Relaxed structures from a DFT study of gaseous Y(SH)3; name: tris(sulfanyl)yttrium

They can include metastable forms and fragments. An ion may have rearranged or come apart. Learned potentials proposed many of the starting structures.

The neutral form of Y(SH)3 (3 H, 3 S and 1 Y atoms, singlet), relaxed in ωB97X-D3(BJ):
7
pbc="F F F"
Y 0.001 0.001 0.002
S 2.305 -0.298 -1.009
H 2.306 0.989 -1.4
S -1.127 2.269 -0.056
H -2.189 1.762 0.595
S -1.164 -1.962 1.098
H -0.133 -2.761 0.77

The cation of Y(SH)3 (3 H, 3 S and 1 Y atoms, charge +1, doublet), relaxed in ωB97X-D3(BJ):
7
pbc="F F F"
Y 0.777 0.441 1.003
S 2.43 -0.17 -0.7
H 1.823 0.652 -1.578
S -1.32 1.04 -0.365
H -2.115 1.388 0.66
S -1.034 -1.402 1.056
H -0.561 -1.95 -0.077

The anion of Y(SH)3 (3 H, 3 S and 1 Y atoms, charge -1, doublet), relaxed in ωB97X-D3(BJ):
7
pbc="F F F"
Y -0.102 0.205 -0.063
S 2.225 0.086 -1.22
H 2.136 -1.252 -1.128
S -0.585 2.486 1.065
H -1.438 2.597 0.021
S -0.634 -2.033 1.134
H -1.603 -2.089 0.192
